Relaxed point defects in CoNi3La8O16 (C2/m)

Each is one defect in a periodic cell, named by the atoms that it adds and removes. Nearby atoms may have rearranged, and its site needn't be the most stable one. Unless it was free, the lattice is the bulk crystal's, which may come from another functional.

One interstitial O atom (CoLa8Ni3O17, net moment 1.1 μB), relaxed in r2SCAN with the lattice free:
29
Lattice="3.8633 -3.867 0.0042 -0.0038 -7.7378 -0.0117 -0.028 -15.4947 -12.6524" pbc="T T T"
O 1.846 -23.232 -12.619
La 1.893 -21.316 -10.884
La 1.894 -17.416 -10.874
O 3.466 -19.373 -10.784
O 0.396 -19.372 -10.637
O 1.892 -15.494 -9.508
O 1.944 -17.876 -8.432
O 1.948 -13.135 -8.388
La -0.01 -15.497 -8.187
La -0.019 -11.627 -8.197
O 1.909 -15.549 -6.408
Ni 1.928 -13.498 -6.369
O 3.804 -17.437 -6.308
O 0.052 -9.701 -6.306
Ni 1.93 -9.72 -6.325
O 1.947 -11.56 -5.982
La 3.786 -15.484 -4.601
La 0.077 -7.746 -4.591
O 1.91 -13.679 -4.154
O 1.915 -9.519 -4.093
O 0.113 -7.734 -2.156
O 3.743 -7.732 -2.234
La 1.925 -9.609 -1.742
La 1.927 -5.874 -1.748
O 1.963 -3.881 -0.374
Co 3.807 -11.61 -0.078
O 3.84 -9.719 -0.071
O 3.839 -5.763 -0.069
Ni 0.038 -3.873 -0.026
